Relaxed point defects in Tl4V2O7 (P-3m1)

Each is one defect in a periodic cell, named by the atoms that it adds and removes. Nearby atoms may have rearranged, and its site needn't be the most stable one. Unless it was free, the lattice is the bulk crystal's, which may come from another functional.

Tl in place of one V atom (O28Tl17V7, charge +2), loosely relaxed in r2SCAN:
52
Lattice="-5.9553 0 7.7339 -5.9553 0 -7.7339 0 -10.3148 0" pbc="T T T"
Tl -6.092 -6.908 -7.063
O -7.174 -4.905 -5.396
O -6.662 -8.49 -5.335
Tl -6.055 -0.084 -5.296
O -4.926 -1.795 -5.097
O -7.748 -1.652 -4.654
Tl -6.195 -3.256 -4.069
Tl -5.805 -6.955 -3.352
Tl -3 -1.663 -3.234
O -4.674 -9.613 -2.526
O -4.378 -4.219 -2.511
O -2.983 -6.674 -2.388
O -8.893 -6.594 -2.428
O -7.213 -4.355 -2.417
O -7.422 -9.637 -2.329
O -5.958 -1.737 -2.199
V -8.746 -4.996 -1.943
V -2.995 -5.049 -1.898
V -6.004 -0.065 -1.793
O -10.6 -9.094 -1.675
Tl -2.984 -8.667 -0.775
Tl -8.636 -8.369 -0.529
Tl -5.8 -3.475 -0.466
O -8.891 -4.984 -0.163
O -2.941 -4.968 -0.082
O -5.909 -10.197 -0.001
O -0.238 -0.408 0.036
Tl -2.872 -1.618 0.638
Tl -5.66 -6.889 0.684
Tl -9.137 -1.803 0.728
V -8.903 -5.239 1.648
V -2.857 -4.93 1.728
V -6.009 -10.282 1.797
O -10.221 -6.181 2.158
O -7.464 -6.004 2.151
O -3.648 -3.514 2.205
O -3.738 -6.253 2.277
O -8.897 -3.689 2.328
O -7.395 -0.795 2.283
O -4.566 -0.74 2.339
O -6.057 -8.69 2.385
Tl -6.364 -3.695 3.123
Tl -8.657 -8.398 3.216
Tl -3.062 -8.591 3.39
Tl -3.609 -1.917 4.07
Tl -5.82 -7.087 4.7
O -4.019 -3.995 5.13
O -7.532 -4.279 5.315
O -5.291 -1.471 5.293
O -7.225 -9.582 5.421
V -5.842 -10.291 6.14
Tl -5.841 -3.419 6.979

One interstitial O atom (O29Tl16V8), loosely relaxed in r2SCAN:
53
Lattice="-5.9553 0 7.7339 -5.9553 0 -7.7339 0 -10.3148 0" pbc="T T T"
Tl -5.911 -6.769 -7.064
V -6.084 -10.23 -5.923
O -5.885 -8.623 -5.442
O -7.502 -5.945 -5.35
O -4.372 -5.828 -5.353
O -7.531 -0.545 -5.357
O -4.744 -0.765 -4.914
Tl -5.907 -3.406 -4.411
Tl -5.902 -6.866 -3.247
Tl -2.734 -1.879 -3.22
Tl -8.929 -1.576 -3.183
O -4.577 -9.552 -2.366
O -4.272 -4.329 -2.364
O -7.369 -9.54 -2.256
O -8.942 -6.76 -2.25
O -2.909 -6.774 -2.31
O -7.382 -4.457 -2.297
O -6.024 -1.652 -2.21
V -2.903 -5.161 -1.786
V -8.843 -5.139 -1.752
V -5.953 -0.02 -1.747
Tl -2.991 -8.649 -0.67
Tl -8.927 -8.596 -0.594
Tl -5.813 -3.533 -0.641
O -0.409 -10.047 -0.002
O -2.923 -5.13 0.017
O -5.872 -10.267 0.061
O -8.842 -5.119 0.051
Tl -8.519 -1.878 0.496
Tl -5.917 -6.844 0.713
Tl -3.041 -1.656 0.691
O -10.698 -1.195 1.41
V -2.916 -5.112 1.819
V -5.945 -10.269 1.858
V -8.868 -5.126 1.853
O -2.902 -3.495 2.346
O -7.423 -0.659 2.334
O -5.843 -8.656 2.39
O -7.522 -6.014 2.397
O -4.337 -5.87 2.369
O -8.755 -3.506 2.358
O -4.626 -0.86 2.43
Tl -8.994 -8.72 3.235
Tl -5.718 -3.535 3.312
Tl -3.076 -8.42 3.354
Tl -6.128 -6.949 4.54
O -7.382 -9.469 5.25
O -7.446 -4.385 5.412
O -4.219 -4.228 5.436
O -4.595 -9.483 5.53
O -6.003 -1.58 5.563
V -6.051 -10.245 5.986
Tl -5.879 -3.461 7.144

One interstitial O atom (O29Tl16V8, charge +2), loosely relaxed in r2SCAN:
53
Lattice="-5.9553 0 7.7339 -5.9553 0 -7.7339 0 -10.3148 0" pbc="T T T"
Tl -5.967 -6.951 -7.215
V -6.002 -10.162 -5.878
O -4.428 -6.058 -5.406
O -4.602 -0.686 -5.417
O -6.037 -8.553 -5.277
O -7.397 -6.01 -5.341
O -7.354 -0.734 -5.346
Tl -6.025 -2.978 -4.583
Tl -5.858 -6.377 -3.692
Tl -2.71 -1.877 -3.306
Tl -9.267 -1.71 -3.268
O -4.899 -9.206 -2.67
O -7.263 -4.942 -2.503
O -4.41 -4.907 -2.527
O -7.701 -9.823 -2.316
O -9.134 -6.979 -2.274
O -2.522 -6.953 -2.296
O -5.887 -1.528 -2.328
O -5.431 -7.954 -2.151
V -2.873 -5.373 -1.85
V -6.164 -10.268 -1.846
V -8.822 -5.389 -1.841
Tl -5.837 -3.627 -0.823
Tl -9.118 -8.746 -0.58
Tl -3.027 -8.672 -0.632
O -6.002 -10.208 -0.073
O -8.824 -5.286 -0.036
O -2.907 -5.296 -0.041
O -0.126 -10.103 0.056
Tl -5.966 -6.884 0.646
Tl -8.996 -1.691 0.623
Tl -2.941 -1.675 0.625
V -5.984 -0.008 1.749
V -8.965 -5.197 1.766
V -2.858 -5.2 1.767
O -9.028 -3.579 2.22
O -2.854 -3.579 2.218
O -6.021 -8.722 2.319
O -4.277 -5.916 2.332
O -7.369 -0.836 2.282
O -4.564 -0.789 2.263
O -7.56 -5.886 2.386
Tl -8.802 -8.66 3.196
Tl -5.875 -3.777 3.183
Tl -2.972 -8.652 3.251
Tl -5.858 -7.077 4.493
O -4.133 -4.412 5.342
O -7.541 -9.752 5.372
O -4.745 -9.552 5.36
O -7.57 -4.371 5.353
O -5.974 -1.707 5.587
V -6.086 -0.058 5.996
Tl -5.86 -3.646 7.039

One interstitial O atom (O29Tl16V8, charge -1, atomic moments summing to 0.8 μB), loosely relaxed in r2SCAN:
53
Lattice="-5.9553 0 7.7339 -5.9553 0 -7.7339 0 -10.3148 0" pbc="T T T"
Tl -5.853 -6.924 -7.098
V -5.793 -10.207 -5.969
O -7.25 -0.722 -5.515
O -7.552 -5.974 -5.32
O -4.38 -5.897 -5.326
O -6.14 -8.674 -5.238
O -4.58 -0.851 -5.238
Tl -6.009 -3.176 -4.498
Tl -9.139 -1.786 -3.272
Tl -5.877 -6.687 -3.249
Tl -2.925 -1.655 -3.227
O -7.307 -9.645 -2.431
O -4.496 -9.586 -2.305
O -8.983 -6.811 -2.314
O -7.514 -4.416 -2.293
O -4.363 -4.389 -2.299
O -5.828 -1.705 -2.297
O -2.997 -6.789 -2.241
V -8.943 -5.186 -1.794
V -2.948 -5.167 -1.761
V -5.904 -0.075 -1.816
Tl -8.814 -8.686 -0.746
Tl -2.911 -8.647 -0.679
Tl -5.924 -3.486 -0.635
O -9.016 -5.169 0.002
O -2.914 -5.111 0.037
O -0.049 -0.305 -0.044
O -5.988 -0.039 -0.015
Tl -5.92 -6.846 0.664
Tl -2.878 -1.678 0.673
Tl -8.952 -1.601 0.704
O -10.263 -8.863 1.003
V -8.951 -5.123 1.804
V -2.943 -5.134 1.84
V -5.929 0.001 1.786
O -5.917 -8.683 2.271
O -7.544 -5.944 2.299
O -4.386 -5.896 2.341
O -8.871 -3.505 2.31
O -4.525 -0.797 2.32
O -2.899 -3.508 2.357
O -7.333 -0.762 2.365
Tl -2.662 -8.714 3.177
Tl -8.897 -8.497 3.169
Tl -6.069 -3.627 3.239
Tl -5.747 -7.153 4.473
O -5.865 -1.706 5.301
O -7.307 -9.593 5.426
O -7.516 -4.379 5.372
O -4.341 -4.345 5.354
O -4.518 -9.573 5.478
V -5.92 -0.12 5.941
Tl -5.95 -3.496 7.06

One interstitial O atom (O29Tl16V8, charge +1, atomic moments summing to 0.9 μB), loosely relaxed in r2SCAN:
53
Lattice="-5.9553 0 7.7339 -5.9553 0 -7.7339 0 -10.3148 0" pbc="T T T"
Tl -5.947 -6.887 -7.09
V -5.986 -10.278 -5.949
O -6.028 -8.673 -5.381
O -7.514 -6.012 -5.394
O -4.375 -6.029 -5.418
O -7.36 -0.819 -5.414
O -4.591 -0.785 -5.443
Tl -6.033 -3.131 -4.555
Tl -5.892 -6.499 -3.431
Tl -2.799 -1.841 -3.307
Tl -9.184 -1.733 -3.296
O -4.685 -9.605 -2.682
O -7.641 -9.822 -2.369
O -2.689 -6.859 -2.372
O -7.423 -4.559 -2.414
O -4.382 -4.629 -2.429
O -8.954 -6.876 -2.344
O -5.964 -1.637 -2.301
O -5.202 -8.478 -1.917
V -2.892 -5.26 -1.856
V -8.88 -5.259 -1.838
V -6.153 -0.033 -1.816
Tl -9.083 -8.664 -0.655
Tl -5.89 -3.548 -0.712
Tl -2.87 -8.576 -0.614
O -2.928 -5.258 -0.054
O -0.065 -10.237 -0.019
O -8.88 -5.22 -0.036
O -6.093 -0.065 -0.032
Tl -5.99 -6.878 0.63
Tl -8.954 -1.709 0.636
Tl -2.999 -1.688 0.621
V -2.943 -5.193 1.748
V -8.945 -5.177 1.765
V -6.012 -0.037 1.78
O -2.94 -3.571 2.236
O -6.061 -8.722 2.275
O -7.534 -5.92 2.347
O -4.364 -5.948 2.294
O -8.977 -3.562 2.269
O -4.576 -0.786 2.292
O -7.384 -0.851 2.361
Tl -8.834 -8.566 3.152
Tl -2.878 -8.594 3.202
Tl -5.917 -3.704 3.19
Tl -5.855 -7.051 4.466
O -7.468 -9.657 5.34
O -4.682 -9.498 5.333
O -4.292 -4.409 5.349
O -7.538 -4.31 5.356
O -5.937 -1.67 5.434
V -6.029 -0.041 5.917
Tl -5.898 -3.538 7.05

One V vacancy (O28Tl16V7, charge -3), loosely relaxed in r2SCAN:
51
Lattice="-5.9553 0 7.7339 -5.9553 0 -7.7339 0 -10.3148 0" pbc="T T T"
Tl -5.679 -7.204 -6.923
O -7.324 -5.994 -5.464
O -4.235 -5.905 -5.272
O -4.838 -10.059 -5.169
O -5.673 -8.825 -5.177
Tl -5.94 -1.941 -4.966
O -7.947 -0.92 -5.04
Tl -8.18 -8.912 -4.707
Tl -5.909 -6.505 -3.279
Tl -2.872 -1.894 -3.249
Tl -9.076 -1.814 -3.156
O -6.009 -1.568 -2.437
O -7.162 -9.32 -2.348
O -8.946 -6.824 -2.272
O -7.658 -4.357 -2.332
O -4.426 -4.384 -2.211
O -3.092 -6.806 -2.133
O -4.413 -9.628 -1.961
V -9.03 -5.193 -1.793
V -2.985 -5.159 -1.76
V -5.932 -0.009 -1.742
Tl -8.918 -8.7 -0.778
Tl -6.084 -3.365 -0.725
Tl -2.697 -8.675 -0.542
O -9.103 -5.097 -0.008
O -2.745 -4.99 0.009
O -6.299 -0.258 -0.001
Tl -5.85 -6.952 0.571
Tl -3.029 -1.696 0.832
Tl -9.534 -1.23 0.775
V -2.808 -5.224 1.793
V -8.864 -5.086 1.783
V -6.181 -0.119 1.795
O -7.422 -5.93 2.125
O -5.824 -8.808 2.161
O -4.174 -6.173 2.161
O -8.705 -3.496 2.318
O -4.973 -1.167 2.329
O -7.692 -0.543 2.438
O -2.995 -3.683 2.461
Tl -5.913 -3.716 3.182
Tl -8.933 -8.498 3.377
Tl -5.505 -7.334 4.324
O -7.616 -4.393 5.23
O -6.194 -1.719 5.179
O -4.502 -4.511 5.331
O -4.478 -9.694 5.356
O -7.275 -9.404 5.393
V -5.976 -0.132 5.857
Tl -6.055 -3.423 6.975
O -5.984 -0.318 7.531

One V vacancy (O28Tl16V7, charge -1), loosely relaxed in r2SCAN:
51
Lattice="-5.9553 0 7.7339 -5.9553 0 -7.7339 0 -10.3148 0" pbc="T T T"
Tl -5.954 -8.305 -6.255
O -7.601 -6.02 -5.342
O -4.342 -5.995 -5.339
O -4.778 -1.061 -5.114
O -7.162 -0.98 -5.09
O -5.945 -0.218 -4.862
Tl -5.94 -3.36 -4.613
Tl -5.977 -6.485 -3.232
Tl -8.834 -1.762 -3.194
Tl -3.128 -1.582 -3.154
O -7.371 -9.468 -2.45
O -4.517 -9.528 -2.434
O -8.982 -6.744 -2.367
O -2.916 -6.737 -2.367
O -7.532 -4.36 -2.282
O -4.389 -4.373 -2.287
O -5.978 -1.604 -2.264
V -5.964 -10.251 -1.906
V -8.969 -5.144 -1.794
V -2.938 -5.132 -1.804
Tl -8.998 -8.641 -0.789
Tl -2.9 -8.629 -0.795
Tl -5.945 -3.389 -0.622
O -5.971 -10.124 -0.109
O -9.019 -5.168 -0.013
O -2.89 -5.144 -0.02
Tl -5.947 -6.749 0.638
Tl -9.256 -1.518 0.735
Tl -2.61 -1.517 0.728
V -5.945 -10.224 1.681
V -8.993 -5.127 1.799
V -2.924 -5.116 1.795
O -7.329 -0.744 2.218
O -4.544 -0.723 2.195
O -5.949 -8.619 2.267
O -7.546 -5.891 2.314
O -4.401 -5.822 2.302
O -9.056 -3.492 2.286
O -2.8 -3.484 2.292
Tl -8.691 -8.424 3.235
Tl -6.074 -3.066 3.207
Tl -3.154 -8.579 3.258
Tl -5.89 -6.51 4.427
O -7.401 -9.463 5.177
O -4.513 -9.437 5.192
O -7.526 -4.301 5.351
O -4.385 -4.32 5.364
O -5.942 -1.57 5.352
V -5.953 -10.208 5.775
Tl -5.961 -3.328 7.017
O -5.97 -10.064 7.471

One V vacancy (O28Tl16V7, charge +1, atomic moments summing to 1.7 μB), loosely relaxed in r2SCAN:
51
Lattice="-5.9553 0 7.7339 -5.9553 0 -7.7339 0 -10.3148 0" pbc="T T T"
Tl -5.986 -6.71 -7.096
O -4.453 -5.929 -5.363
O -7.523 -5.975 -5.337
O -5.955 -9.421 -5.14
O -5.816 -0.315 -4.966
Tl -5.952 -3.527 -4.35
Tl -9.184 -1.79 -3.192
Tl -2.752 -1.765 -3.222
Tl -5.958 -6.848 -3.089
O -7.276 -9.503 -2.348
O -9.001 -6.79 -2.323
O -2.894 -6.751 -2.274
O -7.498 -4.449 -2.306
O -4.447 -4.444 -2.291
O -4.496 -9.582 -2.246
O -5.943 -1.66 -2.231
V -8.949 -5.18 -1.787
V -2.985 -5.143 -1.752
V -5.927 -0.03 -1.741
Tl -8.939 -8.67 -0.663
Tl -2.892 -8.663 -0.597
Tl -5.98 -3.48 -0.624
O -0.737 -0.454 -0.058
O -8.999 -5.165 0.019
O -11.224 -0.029 -0.044
O -2.95 -5.117 0.057
O -6.002 -0.013 0.073
Tl -3.102 -1.77 0.629
Tl -8.832 -1.715 0.601
Tl -5.978 -6.869 0.722
V -9.001 -5.133 1.821
V -5.978 -10.302 1.867
V -2.962 -5.148 1.86
O -9.012 -3.506 2.327
O -5.972 -8.679 2.393
O -7.619 -5.943 2.391
O -4.373 -5.936 2.388
O -2.949 -3.525 2.385
O -7.4 -0.776 2.397
O -4.563 -0.787 2.381
Tl -5.964 -3.641 3.22
Tl -3.072 -8.609 3.352
Tl -8.774 -8.471 3.364
Tl -5.892 -6.994 4.604
O -4.512 -9.489 5.336
O -5.913 -1.599 5.253
O -7.269 -9.389 5.394
O -4.338 -4.308 5.374
O -7.612 -4.238 5.421
V -5.93 -0.021 5.932
Tl -5.966 -3.306 7.06

One V vacancy (O28Tl16V7, charge -2, atomic moments summing to 0.8 μB), loosely relaxed in r2SCAN:
51
Lattice="-5.9553 0 7.7339 -5.9553 0 -7.7339 0 -10.3148 0" pbc="T T T"
Tl -5.904 -6.886 -6.989
O -7.529 -5.903 -5.386
O -4.363 -5.843 -5.361
O -7.627 -0.914 -5.082
O -5.834 -8.286 -5.018
O -4.234 -0.913 -5.041
Tl -7.894 -9.08 -4.677
Tl -5.952 -2.43 -4.725
Tl -3.974 -9.183 -4.505
Tl -5.956 -6.273 -3.3
Tl -2.727 -1.893 -3.162
Tl -9.188 -1.786 -3.191
O -3.072 -6.8 -2.362
O -7.36 -9.562 -2.331
O -4.553 -9.544 -2.277
O -8.855 -6.771 -2.335
O -7.645 -4.253 -2.317
O -4.264 -4.275 -2.318
O -5.96 -1.624 -2.329
V -8.99 -5.166 -1.813
V -2.921 -5.199 -1.826
V -5.968 -0.034 -1.748
Tl -9.164 -8.657 -0.782
Tl -2.755 -8.631 -0.728
Tl -5.954 -3.5 -0.701
O -9.015 -5.156 -0.016
O -2.885 -5.195 -0.031
O -5.988 -0.092 0.017
Tl -5.953 -6.909 0.596
Tl -9.04 -1.594 0.749
Tl -2.858 -1.597 0.744
V -2.982 -5.159 1.768
V -8.902 -5.13 1.783
V -5.962 -0.013 1.84
O -4.386 -5.987 2.247
O -5.951 -8.679 2.255
O -7.512 -5.99 2.251
O -8.767 -3.517 2.293
O -3.087 -3.543 2.278
O -7.341 -0.799 2.404
O -4.589 -0.83 2.381
Tl -5.93 -3.641 3.206
Tl -5.936 -7.172 4.344
O -7.459 -9.516 5.207
O -4.58 -9.515 5.241
O -7.444 -4.475 5.345
O -4.467 -4.44 5.354
O -5.992 -1.671 5.358
V -6.019 -10.305 5.824
Tl -5.961 -3.391 7.032
O -6.036 -10.19 7.496

One V vacancy (O28Tl16V7, atomic moments summing to 0.8 μB), loosely relaxed in r2SCAN:
51
Lattice="-5.9553 0 7.7339 -5.9553 0 -7.7339 0 -10.3148 0" pbc="T T T"
Tl -5.949 -7.822 -6.396
O -7.558 -5.962 -5.334
O -4.338 -5.944 -5.334
O -7.084 -0.966 -5.283
O -4.809 -0.964 -5.289
O -5.952 -0.234 -5.105
Tl -5.923 -3.467 -4.502
Tl -9.021 -1.705 -3.234
Tl -2.981 -1.517 -3.182
Tl -5.953 -6.641 -3.116
O -7.356 -9.482 -2.433
O -4.546 -9.529 -2.415
O -9.003 -6.733 -2.335
O -2.894 -6.735 -2.321
O -7.479 -4.402 -2.298
O -4.416 -4.408 -2.286
O -5.978 -1.604 -2.319
V -5.969 -10.278 -1.866
V -8.934 -5.127 -1.782
V -2.955 -5.124 -1.776
Tl -9.027 -8.65 -0.765
Tl -2.882 -8.646 -0.755
Tl -5.947 -3.382 -0.658
O -5.984 -10.233 -0.057
O -8.959 -5.124 0.008
O -2.932 -5.112 0.016
Tl -5.935 -6.772 0.671
Tl -2.891 -1.679 0.657
Tl -9.019 -1.65 0.651
V -5.959 -10.266 1.733
V -8.954 -5.114 1.815
V -2.937 -5.114 1.828
O -5.95 -8.655 2.284
O -8.985 -3.479 2.311
O -2.874 -3.48 2.328
O -7.354 -0.77 2.282
O -4.559 -0.77 2.259
O -7.533 -5.904 2.353
O -4.367 -5.894 2.36
Tl -3.162 -8.536 3.27
Tl -8.707 -8.427 3.251
Tl -6.085 -3.193 3.279
Tl -5.897 -6.558 4.479
O -7.44 -9.495 5.149
O -4.513 -9.448 5.152
O -7.554 -4.269 5.387
O -4.333 -4.265 5.389
O -5.939 -1.576 5.451
V -5.964 -10.183 5.782
Tl -5.952 -3.339 7.094
O -5.973 -9.913 7.442

One V vacancy (O28Tl16V7, charge +3), loosely relaxed in r2SCAN:
51
Lattice="-5.9553 0 7.7339 -5.9553 0 -7.7339 0 -10.3148 0" pbc="T T T"
Tl -6.017 -6.9 -7.23
O -7.625 -6.101 -5.529
O -4.524 -6.002 -5.472
O -5.113 -1.467 -5.122
O -7.238 -0.916 -4.851
O -5.955 -0.468 -4.691
Tl -6.301 -3.102 -3.858
Tl -5.853 -6.757 -3.255
Tl -2.973 -1.448 -3.105
O -4.46 -9.557 -2.379
O -8.874 -6.627 -2.434
O -4.46 -4.24 -2.369
O -7.234 -9.374 -2.329
O -3.093 -6.655 -2.286
O -7.318 -4.333 -2.237
O -5.932 -1.625 -2.121
V -8.838 -5.057 -1.873
V -5.893 -10.241 -1.783
V -3.038 -5.023 -1.838
Tl -2.88 -8.585 -0.71
Tl -8.874 -8.515 -0.638
Tl -5.767 -3.346 -0.374
O -9.164 -5.115 -0.117
O -5.837 -10.099 0.011
O -2.898 -4.868 -0.032
Tl -5.925 -6.892 0.641
Tl -2.216 -1.337 0.63
Tl -9.269 -1.484 0.661
V -9.134 -5.151 1.689
V -5.872 -10.276 1.791
V -2.895 -5.048 1.765
O -7.697 -5.906 2.215
O -4.371 -5.672 2.241
O -7.215 -0.859 2.245
O -9.07 -3.531 2.254
O -4.373 -0.747 2.309
O -5.97 -8.705 2.415
O -2.616 -3.456 2.564
Tl -6.799 -3.662 3.032
Tl -8.691 -8.421 3.313
Tl -2.857 -8.788 3.375
Tl -4.225 -2.444 3.687
Tl -5.694 -6.924 4.462
O -7.61 -4.269 5.224
O -4.172 -4.147 5.163
O -5.546 -1.578 5.201
O -7.295 -9.547 5.337
O -4.513 -9.184 5.42
V -5.8 -10.239 5.862
Tl -5.901 -3.389 6.898
O -5.861 -0.107 7.536

One V vacancy (O28Tl16V7, charge +2, atomic moments summing to 0.8 μB), loosely relaxed in r2SCAN:
51
Lattice="-5.9553 0 7.7339 -5.9553 0 -7.7339 0 -10.3148 0" pbc="T T T"
Tl -5.995 -7.113 -6.979
O -7.547 -6.079 -5.334
O -4.543 -5.958 -5.315
O -4.247 -10.23 -5.094
Tl -6.012 -3.543 -4.356
Tl -9.201 -1.91 -3.274
Tl -5.887 -6.956 -3.133
Tl -3.155 -1.454 -3.13
O -7.487 -9.599 -2.441
O -2.976 -6.846 -2.363
O -9.033 -6.78 -2.313
O -6.007 -1.678 -2.3
O -4.707 -9.538 -2.237
O -7.471 -4.469 -2.246
O -4.421 -4.462 -2.244
V -2.993 -5.217 -1.755
V -6.118 -0.054 -1.794
V -8.908 -5.196 -1.711
Tl -9.046 -8.691 -0.674
Tl -5.997 -3.458 -0.595
Tl -3.097 -8.721 -0.544
O -1.051 -0.406 -0.179
O -11.533 -0.027 -0.092
O -2.964 -5.276 0.045
O -6.247 -0.042 0.021
O -8.973 -5.303 0.091
Tl -3.203 -1.88 0.558
Tl -5.981 -6.825 0.732
Tl -9.129 -1.641 0.734
V -6.114 -0.039 1.806
V -9.067 -5.245 1.882
V -2.944 -5.217 1.854
O -2.837 -3.579 2.329
O -4.635 -0.731 2.26
O -9.906 -8.971 2.435
O -6.257 -8.717 2.393
O -4.372 -5.958 2.437
O -9.01 -3.627 2.355
O -7.384 -0.969 2.414
O -7.716 -6.152 2.526
Tl -6.315 -3.328 3.225
Tl -3.139 -8.655 3.353
Tl -8.126 -8.124 3.653
Tl -5.593 -6.458 4.632
O -7.614 -9.552 5.231
O -5.874 -1.573 5.238
O -4.789 -9.346 5.332
O -7.603 -4.349 5.44
O -4.306 -4.308 5.482
V -6.087 -0.013 5.857
Tl -6.039 -3.292 7.111

V in place of one Tl atom (O28Tl15V9, charge +2, atomic moments summing to 1.7 μB), loosely relaxed in r2SCAN:
52
Lattice="-5.9553 0 7.7339 -5.9553 0 -7.7339 0 -10.3148 0" pbc="T T T"
V -5.958 -0.085 -6.036
O -7.447 -5.917 -5.674
O -4.458 -5.922 -5.672
O -5.953 -8.642 -5.598
V -5.955 -6.893 -5.623
O -7.315 -0.842 -5.435
O -4.598 -0.842 -5.44
Tl -5.949 -3.294 -4.451
Tl -8.998 -1.781 -3.236
Tl -2.893 -1.794 -3.239
Tl -5.968 -7.008 -2.719
O -7.501 -4.383 -2.493
O -4.416 -4.404 -2.495
O -7.34 -9.465 -2.294
O -4.576 -9.455 -2.296
O -8.9 -6.789 -2.322
O -2.975 -6.791 -2.324
O -5.951 -1.6 -2.341
V -8.893 -5.143 -1.892
V -3.014 -5.147 -1.893
V -5.955 -10.313 -1.779
Tl -5.953 -3.483 -0.739
Tl -8.995 -8.602 -0.63
Tl -2.917 -8.603 -0.632
O -8.77 -5.027 -0.087
O -3.14 -5.028 -0.09
O -5.954 -0.001 0.029
Tl -8.851 -1.66 0.585
Tl -3.059 -1.658 0.584
Tl -5.956 -6.933 0.701
V -8.885 -5.103 1.679
V -3.024 -5.102 1.676
V -5.956 -10.305 1.824
O -7.554 -5.933 2.287
O -4.352 -5.935 2.284
O -8.897 -3.532 2.26
O -3.018 -3.532 2.258
O -5.956 -8.687 2.377
O -7.36 -0.789 2.363
O -4.552 -0.789 2.363
Tl -5.942 -3.392 3.173
Tl -8.78 -8.69 3.344
Tl -3.148 -8.675 3.347
Tl -5.973 -6.762 4.526
O -4.349 -4.359 5.31
O -7.568 -4.344 5.309
O -5.952 -1.654 5.278
O -7.36 -9.557 5.378
O -4.555 -9.549 5.382
V -5.956 -0.063 5.862
Tl -5.953 -3.504 7.028
O -5.961 -0.204 7.679

V in place of one Tl atom (O28Tl15V9, atomic moments summing to 3.4 μB), loosely relaxed in r2SCAN:
52
Lattice="-5.9553 0 7.7339 -5.9553 0 -7.7339 0 -10.3148 0" pbc="T T T"
V -5.954 -0.087 -5.961
V -5.957 -6.853 -5.701
O -5.955 -8.644 -5.642
O -7.378 -0.817 -5.389
O -4.526 -0.809 -5.388
Tl -5.948 -3.34 -4.53
Tl -8.936 -1.79 -3.251
Tl -2.953 -1.798 -3.25
Tl -5.956 -6.923 -2.836
O -7.475 -4.385 -2.539
O -4.432 -4.395 -2.533
O -5.956 -1.581 -2.363
O -7.346 -9.458 -2.28
O -4.573 -9.451 -2.283
O -8.878 -6.79 -2.31
O -3.02 -6.797 -2.309
V -8.86 -5.14 -1.875
V -3.044 -5.148 -1.871
V -5.957 -10.299 -1.777
Tl -5.953 -3.492 -0.762
Tl -9.028 -8.586 -0.612
Tl -2.889 -8.592 -0.611
O -8.654 -4.996 -0.106
O -3.242 -5.006 -0.101
O -5.955 -0.027 0.031
Tl -8.922 -1.665 0.629
Tl -2.986 -1.667 0.629
Tl -5.96 -6.929 0.689
V -8.829 -5.096 1.7
V -3.085 -5.098 1.707
V -5.954 -0.018 1.826
O -10.39 -5.933 1.871
O -1.532 -5.942 1.904
O -7.524 -6.006 2.315
O -4.401 -5.999 2.313
O -8.918 -3.508 2.296
O -3 -3.508 2.297
O -5.955 -8.723 2.377
O -7.351 -0.82 2.375
O -4.555 -0.817 2.373
Tl -5.942 -3.327 3.21
Tl -8.807 -8.687 3.359
Tl -3.112 -8.677 3.36
Tl -5.964 -6.705 4.46
O -5.956 -1.679 5.323
O -7.371 -9.569 5.409
O -4.546 -9.564 5.407
O -7.575 -4.362 5.351
O -4.333 -4.359 5.351
V -5.956 -0.072 5.913
Tl -5.953 -3.513 7.045
O -5.955 -0.205 7.69

V in place of one Tl atom (O28Tl15V9, charge -2, atomic moments summing to 3.5 μB), loosely relaxed in r2SCAN:
52
Lattice="-5.9553 0 7.7339 -5.9553 0 -7.7339 0 -10.3148 0" pbc="T T T"
V -5.954 -0.081 -5.97
V -5.961 -6.845 -5.788
O -5.948 -8.604 -5.725
O -7.411 -0.859 -5.392
O -4.5 -0.864 -5.391
Tl -5.944 -3.382 -4.573
Tl -8.852 -1.759 -3.302
Tl -3.036 -1.753 -3.3
Tl -5.955 -6.843 -2.83
O -7.52 -4.323 -2.551
O -4.384 -4.321 -2.55
O -8.951 -6.763 -2.361
O -2.964 -6.766 -2.36
O -4.556 -9.452 -2.278
O -7.346 -9.442 -2.283
O -5.96 -1.567 -2.318
V -8.889 -5.124 -1.873
V -3.017 -5.126 -1.873
V -5.954 -10.273 -1.75
Tl -5.953 -3.511 -0.768
Tl -9.058 -8.552 -0.618
Tl -2.851 -8.549 -0.614
O -8.669 -5.049 -0.119
O -3.23 -5.048 -0.118
O -5.959 -10.265 0.056
Tl -8.973 -1.676 0.642
Tl -2.933 -1.678 0.641
Tl -5.963 -7.02 0.713
V -8.802 -5.109 1.725
V -3.118 -5.109 1.727
O -10.391 -5.986 1.866
O -1.549 -6.016 1.889
V -5.955 -0.053 1.853
O -8.947 -3.502 2.289
O -2.955 -3.502 2.287
O -7.347 -0.91 2.345
O -4.562 -0.912 2.339
O -7.528 -6.054 2.362
O -4.415 -6.027 2.355
O -5.951 -8.795 2.496
Tl -5.948 -3.311 3.259
Tl -8.862 -8.677 3.384
Tl -3.053 -8.682 3.382
Tl -5.959 -6.777 4.49
O -5.969 -1.674 5.299
O -7.367 -9.502 5.418
O -4.53 -9.522 5.412
O -7.543 -4.327 5.388
O -4.36 -4.316 5.393
V -5.953 -0.061 5.901
Tl -5.956 -3.441 7.059
O -5.951 -0.208 7.664
